Relaxed point defects in InLuCu2O4 (P-3m1)

Each is one defect in a periodic cell, named by the atoms that it adds and removes. Nearby atoms may have rearranged, and its site needn't be the most stable one. Unless it was free, the lattice is the bulk crystal's, which may come from another functional.

One interstitial O atom (Cu6In3Lu3O13, net moment 2 μB), relaxed in r2SCAN with the lattice free:
25
Lattice="-5.0619 -2.9225 0 5.0619 -2.9225 0 0 0 11.4073" pbc="T T T"
In -1.687 -2.924 0.089
In 1.687 -2.924 0.089
O 0 -3.967 1.017
O -1.627 -0.94 1.017
O 1.627 -0.94 1.017
Cu 0 -4.095 2.842
Cu -1.517 -0.877 2.842
Cu 1.517 -0.877 2.842
O 0 -4.043 4.654
O -1.562 -0.903 4.654
O 1.562 -0.903 4.654
Lu -1.687 -2.924 5.506
Lu 1.687 -2.924 5.506
Lu 0 -0.001 6.059
O 0 -2.137 6.719
O -3.212 -1.856 6.719
O 3.212 -1.856 6.719
Cu 0 -1.972 8.542
Cu -3.355 -1.938 8.542
Cu 3.355 -1.938 8.542
O 0 -0.001 8.453
O 0 -2.045 10.387
O -3.292 -1.902 10.387
O 3.292 -1.902 10.387
In 0 -0.001 11.214
